Relaxed structures from a DFT study of the Ni adatom on Si-terminated MnP-type NiSi(101)

They can include metastable forms and reference structures, such as a clean host or a free molecule. Learned potentials proposed many of the starting structures, and made any amorphous part.

The clean face (10 Ni and 10 Si atoms), relaxed in r2SCAN with the first 8 atoms held:
20
Lattice="3.3441 0 0 0 7.5596 0 0 0 23" pbc="T T F"
Ni 2.508 1.881 6.5
Ni 0.836 5.607 6.558
Si 2.508 7.187 6.713
Si 2.508 4.091 7.341
Si 0.836 2.171 8.06
Si 0.836 6.635 8.687
Ni 2.508 0.654 8.843
Ni 0.836 4.381 8.901
Ni 0.836 2.123 10.308
Ni 2.508 5.98 10.284
Si 2.508 3.728 10.467
Si 2.508 0.618 11.117
Si 0.836 6.278 11.857
Si 0.836 3.134 12.37
Ni 2.508 4.742 12.62
Ni 0.836 0.921 12.666
Ni 2.508 2.57 13.931
Ni 0.836 6.333 14.053
Si 2.508 0.292 14.266
Si 0.836 4.143 14.604

A slab (40 Ni and 40 Si atoms), relaxed in r2SCAN with the first 32 atoms held:
80
Lattice="6.6881 -7.5596 0 6.6881 7.5596 0 0 0 23" pbc="T T F"
Ni 5.852 -5.679 6.5
Ni 2.508 1.881 6.5
Ni 5.852 1.881 6.5
Ni 9.196 1.881 6.5
Ni 4.18 -1.952 6.558
Ni 7.524 -1.952 6.558
Ni 10.868 -1.952 6.558
Ni 7.524 5.608 6.558
Si 2.508 -0.373 6.713
Si 5.852 -0.373 6.713
Si 9.196 -0.373 6.713
Si 12.54 -0.373 6.713
Si 5.852 -3.469 7.341
Si 9.196 -3.469 7.341
Si 5.852 4.091 7.341
Si 9.196 4.091 7.341
Si 7.524 -5.388 8.06
Si 4.18 2.171 8.06
Si 7.524 2.171 8.06
Si 10.868 2.171 8.06
Si 0.836 -0.925 8.687
Si 4.18 -0.925 8.687
Si 7.524 -0.925 8.687
Si 10.868 -0.925 8.687
Ni 2.508 0.655 8.843
Ni 5.852 0.655 8.843
Ni 9.196 0.655 8.843
Ni 12.54 0.655 8.843
Ni 4.18 -3.178 8.901
Ni 7.524 -3.178 8.901
Ni 4.18 4.381 8.901
Ni 7.524 4.381 8.901
Ni 7.524 -5.436 10.309
Ni 2.508 -1.578 10.283
Ni 5.852 -1.578 10.283
Ni 9.196 -1.578 10.283
Ni 4.18 2.123 10.309
Ni 7.524 2.123 10.309
Ni 10.868 2.123 10.309
Ni 5.852 5.981 10.283
Si 5.852 -3.83 10.468
Si 9.196 -3.83 10.468
Si 5.852 3.73 10.468
Si 9.196 3.73 10.468
Si 2.508 0.617 11.118
Si 5.852 0.617 11.118
Si 9.196 0.617 11.118
Si 12.54 0.617 11.118
Si 4.18 -1.282 11.858
Si 7.524 -1.282 11.858
Si 10.868 -1.282 11.858
Si 7.524 6.277 11.858
Si 4.18 -4.426 12.372
Si 7.524 -4.426 12.372
Si 4.18 3.133 12.372
Si 7.524 3.133 12.372
Ni 2.508 -2.818 12.622
Ni 5.852 -2.818 12.622
Ni 9.196 -2.818 12.622
Ni 5.852 4.741 12.622
Ni 0.836 0.919 12.667
Ni 4.18 0.919 12.667
Ni 7.524 0.919 12.667
Ni 10.868 0.919 12.667
Ni 5.852 -4.99 13.935
Ni 2.508 2.57 13.935
Ni 5.852 2.57 13.935
Ni 9.196 2.57 13.935
Ni 4.18 -1.227 14.053
Ni 7.524 -1.227 14.053
Ni 10.868 -1.227 14.053
Ni 7.524 6.332 14.053
Si 2.508 0.292 14.271
Si 5.852 0.292 14.271
Si 9.196 0.292 14.271
Si 12.54 0.292 14.271
Si 4.18 -3.416 14.607
Si 7.524 -3.417 14.607
Si 4.18 4.143 14.607
Si 7.524 4.143 14.607

A slab (41 Ni and 40 Si atoms), relaxed in r2SCAN with the first 32 atoms held:
81
Lattice="6.6881 -7.5596 0 6.6881 7.5596 0 0 0 23" pbc="T T F"
Ni 5.852 -5.679 6.5
Ni 2.508 1.881 6.5
Ni 5.852 1.881 6.5
Ni 9.196 1.881 6.5
Ni 4.18 -1.952 6.558
Ni 7.524 -1.952 6.558
Ni 10.868 -1.952 6.558
Ni 7.524 5.608 6.558
Si 2.508 -0.373 6.713
Si 5.852 -0.373 6.713
Si 9.196 -0.373 6.713
Si 12.54 -0.373 6.713
Si 5.852 -3.469 7.341
Si 9.196 -3.469 7.341
Si 5.852 4.091 7.341
Si 9.196 4.091 7.341
Si 7.524 -5.388 8.06
Si 4.18 2.171 8.06
Si 7.524 2.171 8.06
Si 10.868 2.171 8.06
Si 0.836 -0.925 8.687
Si 4.18 -0.925 8.687
Si 7.524 -0.925 8.687
Si 10.868 -0.925 8.687
Ni 2.508 0.655 8.843
Ni 5.852 0.655 8.843
Ni 9.196 0.655 8.843
Ni 12.54 0.655 8.843
Ni 4.18 -3.178 8.901
Ni 7.524 -3.178 8.901
Ni 4.18 4.381 8.901
Ni 7.524 4.381 8.901
Ni 7.508 -5.431 10.31
Ni 2.508 -1.567 10.276
Ni 5.836 -1.575 10.279
Ni 9.196 -1.577 10.278
Ni 4.196 2.128 10.31
Ni 7.539 2.111 10.311
Ni 10.853 2.111 10.311
Ni 5.868 5.985 10.279
Si 5.833 -3.837 10.469
Si 9.196 -3.839 10.457
Si 5.871 3.722 10.469
Si 9.196 3.742 10.467
Si 2.508 0.636 11.1
Si 5.869 0.631 11.14
Si 9.196 0.59 11.113
Si 12.523 0.631 11.14
Si 4.169 -1.257 11.851
Si 7.488 -1.305 11.863
Si 10.904 -1.304 11.864
Si 7.535 6.302 11.851
Si 4.12 -4.454 12.378
Si 7.522 -4.395 12.382
Si 7.584 3.105 12.378
Si 4.182 3.164 12.382
Ni 9.196 -2.813 12.538
Ni 5.793 -2.843 12.586
Ni 5.911 4.717 12.586
Ni 2.508 -2.792 12.653
Ni 7.577 0.885 12.703
Ni 10.816 0.885 12.704
Ni 0.866 0.953 12.665
Ni 4.151 0.953 12.665
Ni 5.798 -4.963 13.935
Ni 5.906 2.596 13.935
Ni 4.279 -1.207 14.044
Ni 9.196 2.522 13.976
Ni 2.508 2.631 13.96
Ni 7.425 6.352 14.044
Ni 7.215 -1.256 14.057
Ni 11.178 -1.256 14.057
Si 9.196 -0.143 14.264
Si 2.508 0.252 14.262
Si 5.797 0.421 14.305
Si 12.596 0.421 14.305
Si 4.164 -3.387 14.601
Si 7.54 4.173 14.601
Si 7.292 -3.435 14.695
Si 4.412 4.124 14.695
Ni 9.196 -2.377 15.027

A slab (41 Ni and 40 Si atoms), relaxed in r2SCAN with the first 32 atoms held:
81
Lattice="6.6881 -7.5596 0 6.6881 7.5596 0 0 0 23" pbc="T T F"
Ni 5.852 -5.679 6.5
Ni 2.508 1.881 6.5
Ni 5.852 1.881 6.5
Ni 9.196 1.881 6.5
Ni 4.18 -1.952 6.558
Ni 7.524 -1.952 6.558
Ni 10.868 -1.952 6.558
Ni 7.524 5.608 6.558
Si 2.508 -0.373 6.713
Si 5.852 -0.373 6.713
Si 9.196 -0.373 6.713
Si 12.54 -0.373 6.713
Si 5.852 -3.469 7.341
Si 9.196 -3.469 7.341
Si 5.852 4.091 7.341
Si 9.196 4.091 7.341
Si 7.524 -5.388 8.06
Si 4.18 2.171 8.06
Si 7.524 2.171 8.06
Si 10.868 2.171 8.06
Si 0.836 -0.925 8.687
Si 4.18 -0.925 8.687
Si 7.524 -0.925 8.687
Si 10.868 -0.925 8.687
Ni 2.508 0.655 8.843
Ni 5.852 0.655 8.843
Ni 9.196 0.655 8.843
Ni 12.54 0.655 8.843
Ni 4.18 -3.178 8.901
Ni 7.524 -3.178 8.901
Ni 4.18 4.381 8.901
Ni 7.524 4.381 8.901
Ni 7.507 -5.435 10.306
Ni 2.514 -1.572 10.282
Ni 5.846 -1.572 10.282
Ni 9.205 -1.591 10.279
Ni 4.18 2.133 10.321
Ni 7.541 2.124 10.306
Ni 10.868 2.122 10.306
Ni 5.843 5.969 10.279
Si 5.84 -3.822 10.462
Si 9.193 -3.838 10.474
Si 5.856 3.721 10.474
Si 9.209 3.737 10.462
Si 2.497 0.629 11.123
Si 5.864 0.629 11.123
Si 9.213 0.598 11.113
Si 12.523 0.598 11.114
Si 7.525 -1.287 11.84
Si 7.523 6.273 11.841
Si 4.18 -1.261 11.866
Si 10.868 -1.318 11.884
Si 4.179 -4.448 12.374
Si 7.479 -4.425 12.356
Si 7.569 3.135 12.356
Si 4.18 3.154 12.414
Ni 2.539 -2.805 12.629
Ni 5.82 -2.806 12.628
Ni 9.168 -2.825 12.613
Ni 4.181 0.928 12.629
Ni 5.881 4.735 12.612
Ni 0.809 0.906 12.659
Ni 7.552 0.906 12.659
Ni 10.868 0.89 12.69
Ni 5.828 -5.015 13.943
Ni 9.22 2.544 13.944
Ni 7.503 -1.226 14.04
Ni 2.34 2.632 13.953
Ni 6.019 2.633 13.952
Ni 7.539 6.334 14.041
Ni 10.871 -1.363 14.1
Ni 4.184 -1.144 14.082
Si 9.219 0.221 14.251
Si 12.517 0.226 14.252
Si 2.424 0.347 14.353
Si 5.938 0.351 14.354
Si 4.181 -3.364 14.588
Si 7.402 -3.381 14.594
Si 7.646 4.179 14.593
Si 4.179 3.889 14.766
Ni 4.18 1.508 15.062

A slab (41 Ni and 40 Si atoms), relaxed in r2SCAN with the first 32 atoms held:
81
Lattice="6.6881 -7.5596 0 6.6881 7.5596 0 0 0 23" pbc="T T F"
Ni 5.852 -5.679 6.5
Ni 2.508 1.881 6.5
Ni 5.852 1.881 6.5
Ni 9.196 1.881 6.5
Ni 4.18 -1.952 6.558
Ni 7.524 -1.952 6.558
Ni 10.868 -1.952 6.558
Ni 7.524 5.608 6.558
Si 2.508 -0.373 6.713
Si 5.852 -0.373 6.713
Si 9.196 -0.373 6.713
Si 12.54 -0.373 6.713
Si 5.852 -3.469 7.341
Si 9.196 -3.469 7.341
Si 5.852 4.091 7.341
Si 9.196 4.091 7.341
Si 7.524 -5.388 8.06
Si 4.18 2.171 8.06
Si 7.524 2.171 8.06
Si 10.868 2.171 8.06
Si 0.836 -0.925 8.687
Si 4.18 -0.925 8.687
Si 7.524 -0.925 8.687
Si 10.868 -0.925 8.687
Ni 2.508 0.655 8.843
Ni 5.852 0.655 8.843
Ni 9.196 0.655 8.843
Ni 12.54 0.655 8.843
Ni 4.18 -3.178 8.901
Ni 7.524 -3.178 8.901
Ni 4.18 4.381 8.901
Ni 7.524 4.381 8.901
Ni 7.508 -5.432 10.31
Ni 2.508 -1.568 10.276
Ni 5.836 -1.575 10.279
Ni 9.196 -1.577 10.278
Ni 4.196 2.128 10.31
Ni 7.54 2.111 10.311
Ni 10.853 2.111 10.311
Ni 5.868 5.984 10.279
Si 5.833 -3.838 10.469
Si 9.196 -3.839 10.456
Si 5.871 3.722 10.469
Si 9.196 3.742 10.467
Si 2.508 0.635 11.1
Si 5.869 0.63 11.14
Si 9.196 0.59 11.113
Si 12.523 0.63 11.14
Si 4.169 -1.258 11.851
Si 7.488 -1.305 11.863
Si 10.904 -1.305 11.863
Si 7.535 6.302 11.851
Si 4.12 -4.455 12.378
Si 7.522 -4.397 12.382
Si 7.584 3.105 12.378
Si 4.182 3.163 12.382
Ni 9.196 -2.814 12.538
Ni 5.794 -2.844 12.586
Ni 5.911 4.716 12.586
Ni 2.508 -2.793 12.653
Ni 7.577 0.885 12.704
Ni 10.816 0.885 12.704
Ni 0.866 0.952 12.665
Ni 4.151 0.952 12.665
Ni 5.798 -4.964 13.935
Ni 5.906 2.595 13.935
Ni 4.28 -1.208 14.044
Ni 9.196 2.521 13.977
Ni 2.508 2.631 13.96
Ni 7.425 6.351 14.044
Ni 7.215 -1.257 14.057
Ni 11.178 -1.257 14.057
Si 9.196 -0.144 14.264
Si 2.508 0.251 14.262
Si 5.797 0.42 14.306
Si 12.596 0.42 14.306
Si 4.164 -3.388 14.602
Si 7.54 4.172 14.602
Si 7.293 -3.436 14.694
Si 4.412 4.124 14.694
Ni 9.196 -2.378 15.027

A slab (41 Ni and 40 Si atoms), relaxed in r2SCAN with the first 32 atoms held:
81
Lattice="6.6881 -7.5596 0 6.6881 7.5596 0 0 0 23" pbc="T T F"
Ni 5.852 -5.679 6.5
Ni 2.508 1.881 6.5
Ni 5.852 1.881 6.5
Ni 9.196 1.881 6.5
Ni 4.18 -1.952 6.558
Ni 7.524 -1.952 6.558
Ni 10.868 -1.952 6.558
Ni 7.524 5.608 6.558
Si 2.508 -0.373 6.713
Si 5.852 -0.373 6.713
Si 9.196 -0.373 6.713
Si 12.54 -0.373 6.713
Si 5.852 -3.469 7.341
Si 9.196 -3.469 7.341
Si 5.852 4.091 7.341
Si 9.196 4.091 7.341
Si 7.524 -5.388 8.06
Si 4.18 2.171 8.06
Si 7.524 2.171 8.06
Si 10.868 2.171 8.06
Si 0.836 -0.925 8.687
Si 4.18 -0.925 8.687
Si 7.524 -0.925 8.687
Si 10.868 -0.925 8.687
Ni 2.508 0.655 8.843
Ni 5.852 0.655 8.843
Ni 9.196 0.655 8.843
Ni 12.54 0.655 8.843
Ni 4.18 -3.178 8.901
Ni 7.524 -3.178 8.901
Ni 4.18 4.381 8.901
Ni 7.524 4.381 8.901
Ni 7.536 -5.455 10.293
Ni 2.547 -1.581 10.283
Ni 5.837 -1.576 10.28
Ni 9.197 -1.581 10.273
Ni 4.172 2.137 10.344
Ni 7.513 2.135 10.304
Ni 10.871 2.136 10.314
Ni 5.829 5.971 10.267
Si 5.856 -3.834 10.453
Si 9.217 -3.829 10.483
Si 5.818 3.72 10.47
Si 9.203 3.733 10.468
Si 2.522 0.611 11.126
Si 5.83 0.629 11.133
Si 9.201 0.621 11.104
Si 12.515 0.6 11.104
Si 7.517 -1.251 11.824
Si 7.532 6.25 11.803
Si 4.206 -1.295 11.898
Si 10.837 -1.306 11.885
Si 7.517 -4.466 12.31
Si 7.519 3.153 12.339
Si 4.214 -4.397 12.401
Ni 2.503 -2.8 12.633
Ni 5.911 -2.827 12.603
Ni 9.117 -2.823 12.636
Ni 0.797 0.844 12.641
Ni 7.546 0.922 12.649
Ni 10.849 0.932 12.626
Si 4.129 3.176 12.574
Ni 5.834 4.756 12.558
Ni 4.164 0.922 12.737
Ni 2.339 2.397 13.858
Ni 5.951 2.573 13.93
Ni 9.108 2.585 13.914
Ni 6.058 -4.918 13.98
Ni 7.498 -1.215 14.034
Ni 7.33 6.266 14.031
Ni 4.324 -1.359 14.107
Ni 11.085 -1.088 14.1
Si 2.492 0.013 14.149
Si 5.875 0.308 14.238
Si 9.184 0.268 14.308
Si 7.658 -3.365 14.521
Si 12.703 0.45 14.466
Si 7.711 4.146 14.635
Si 4.234 -3.663 14.765
Si 5.355 4.612 14.873
Ni 10.891 1.506 15.084

A slab (41 Ni and 40 Si atoms), relaxed in r2SCAN with the first 32 atoms held:
81
Lattice="6.6881 -7.5596 0 6.6881 7.5596 0 0 0 23" pbc="T T F"
Ni 5.852 -5.679 6.5
Ni 2.508 1.881 6.5
Ni 5.852 1.881 6.5
Ni 9.196 1.881 6.5
Ni 4.18 -1.952 6.558
Ni 7.524 -1.952 6.558
Ni 10.868 -1.952 6.558
Ni 7.524 5.608 6.558
Si 2.508 -0.373 6.713
Si 5.852 -0.373 6.713
Si 9.196 -0.373 6.713
Si 12.54 -0.373 6.713
Si 5.852 -3.469 7.341
Si 9.196 -3.469 7.341
Si 5.852 4.091 7.341
Si 9.196 4.091 7.341
Si 7.524 -5.388 8.06
Si 4.18 2.171 8.06
Si 7.524 2.171 8.06
Si 10.868 2.171 8.06
Si 0.836 -0.925 8.687
Si 4.18 -0.925 8.687
Si 7.524 -0.925 8.687
Si 10.868 -0.925 8.687
Ni 2.508 0.655 8.843
Ni 5.852 0.655 8.843
Ni 9.196 0.655 8.843
Ni 12.54 0.655 8.843
Ni 4.18 -3.178 8.901
Ni 7.524 -3.178 8.901
Ni 4.18 4.381 8.901
Ni 7.524 4.381 8.901
Ni 7.506 -5.45 10.287
Ni 2.543 -1.576 10.283
Ni 5.827 -1.556 10.281
Ni 9.2 -1.608 10.251
Ni 7.516 2.14 10.309
Ni 10.882 2.137 10.293
Ni 5.834 5.962 10.293
Si 5.843 -3.812 10.439
Ni 4.2 2.168 10.359
Si 9.206 -3.859 10.48
Si 5.833 3.745 10.541
Si 9.212 3.728 10.46
Si 2.534 0.647 11.117
Si 9.219 0.588 11.074
Si 12.499 0.583 11.123
Si 5.852 0.657 11.151
Si 7.516 -1.263 11.8
Si 7.551 6.268 11.811
Si 10.826 -1.355 11.909
Si 4.186 -1.233 11.869
Si 7.429 -4.451 12.311
Si 4.243 -4.447 12.383
Si 7.595 3.131 12.359
Ni 9.047 -2.884 12.572
Ni 2.559 -2.845 12.618
Ni 0.82 0.875 12.587
Ni 7.621 0.912 12.642
Ni 10.811 0.902 12.598
Ni 5.845 -2.783 12.653
Ni 4.167 0.993 12.73
Si 4.156 3.254 12.684
Ni 5.913 4.771 12.741
Ni 2.267 2.517 13.924
Ni 6.035 2.481 13.873
Ni 5.948 -4.891 14.025
Ni 7.662 -1.198 14.007
Ni 9.297 2.57 13.981
Ni 7.809 6.281 14.026
Ni 10.389 -1.531 14.082
Ni 4.106 -1.243 14.068
Si 5.887 0.176 14.14
Si 9.24 0.348 14.319
Si 2.629 0.366 14.423
Si 7.588 -3.303 14.539
Si 4.216 -3.42 14.64
Si 7.626 4.111 14.594
Si 5.738 6.299 14.725
Si 7.027 -6.699 14.886
Ni 11.415 0.699 14.973

A slab (60 Ni and 60 Si atoms), relaxed in r2SCAN with the first 48 atoms held:
120
Lattice="10.0322 -7.5596 0 10.0322 7.5596 0 0 0 23" pbc="T T F"
Ni 9.196 -5.679 6.5
Ni 2.508 1.881 6.5
Ni 5.852 1.881 6.5
Ni 9.196 1.881 6.5
Ni 12.54 1.881 6.5
Ni 15.884 1.881 6.5
Ni 4.18 -1.952 6.558
Ni 7.524 -1.952 6.558
Ni 10.868 -1.952 6.558
Ni 14.212 -1.952 6.558
Ni 7.524 5.607 6.558
Ni 10.868 5.607 6.558
Si 2.508 -0.373 6.713
Si 5.852 -0.373 6.713
Si 9.196 -0.373 6.713
Si 12.54 -0.373 6.713
Si 15.884 -0.373 6.713
Si 19.228 -0.373 6.713
Si 5.852 -3.469 7.341
Si 9.196 -3.469 7.341
Si 12.54 -3.469 7.341
Si 5.852 4.091 7.341
Si 9.196 4.091 7.341
Si 12.54 4.091 7.341
Si 7.524 -5.388 8.06
Si 10.868 -5.388 8.06
Si 4.18 2.171 8.06
Si 7.524 2.171 8.06
Si 10.868 2.171 8.06
Si 14.212 2.171 8.06
Si 4.18 -0.925 8.687
Si 7.524 -0.925 8.687
Si 10.868 -0.925 8.687
Si 14.212 -0.925 8.687
Si 17.556 -0.925 8.687
Si 10.868 6.635 8.687
Ni 9.196 -6.905 8.843
Ni 2.508 0.655 8.843
Ni 5.852 0.654 8.843
Ni 9.196 0.654 8.843
Ni 12.54 0.654 8.843
Ni 15.884 0.654 8.843
Ni 7.524 -3.178 8.901
Ni 10.868 -3.178 8.901
Ni 14.212 -3.178 8.901
Ni 7.524 4.381 8.901
Ni 10.868 4.381 8.901
Ni 14.212 4.381 8.901
Ni 7.524 -5.436 10.31
Ni 10.868 -5.436 10.31
Ni 2.508 -1.581 10.289
Ni 5.852 -1.581 10.289
Ni 9.196 -1.581 10.289
Ni 12.54 -1.581 10.289
Ni 15.884 -1.581 10.289
Ni 4.18 2.124 10.31
Ni 7.524 2.124 10.31
Ni 10.868 2.124 10.31
Ni 14.212 2.124 10.31
Ni 9.196 5.979 10.289
Si 5.852 -3.833 10.47
Si 9.196 -3.833 10.47
Si 12.54 -3.833 10.47
Si 5.852 3.726 10.47
Si 9.196 3.726 10.47
Si 12.54 3.726 10.47
Si 2.508 0.616 11.119
Si 5.852 0.616 11.119
Si 9.196 0.616 11.119
Si 12.54 0.616 11.119
Si 15.884 0.616 11.119
Si 19.228 0.616 11.119
Si 4.18 -1.284 11.865
Si 7.524 -1.284 11.865
Si 10.868 -1.284 11.865
Si 14.212 -1.284 11.865
Si 17.556 -1.284 11.865
Si 10.868 6.276 11.865
Si 7.524 -4.429 12.378
Si 10.868 -4.429 12.378
Si 4.18 3.13 12.378
Si 7.524 3.13 12.378
Si 10.868 3.13 12.378
Si 14.212 3.13 12.378
Ni 5.852 -2.823 12.627
Ni 9.196 -2.823 12.627
Ni 12.54 -2.823 12.627
Ni 15.884 -2.823 12.627
Ni 9.196 4.736 12.627
Ni 12.54 4.736 12.627
Ni 10.868 -6.643 12.672
Ni 4.18 0.916 12.672
Ni 7.524 0.916 12.672
Ni 10.868 0.916 12.672
Ni 14.212 0.916 12.672
Ni 17.556 0.916 12.672
Ni 9.196 -4.995 13.94
Ni 12.54 -4.995 13.94
Ni 5.852 2.564 13.94
Ni 9.196 2.564 13.94
Ni 12.54 2.564 13.94
Ni 15.884 2.564 13.94
Ni 4.18 -1.231 14.06
Ni 7.524 -1.231 14.06
Ni 10.868 -1.231 14.06
Ni 14.212 -1.231 14.06
Ni 17.556 -1.231 14.06
Ni 10.868 6.328 14.06
Si 2.508 0.287 14.276
Si 5.852 0.287 14.276
Si 9.196 0.287 14.276
Si 12.54 0.287 14.276
Si 15.884 0.287 14.276
Si 19.228 0.287 14.276
Si 7.524 -3.422 14.616
Si 10.868 -3.422 14.616
Si 14.212 -3.422 14.616
Si 7.524 4.138 14.616
Si 10.868 4.138 14.616
Si 14.212 4.138 14.616
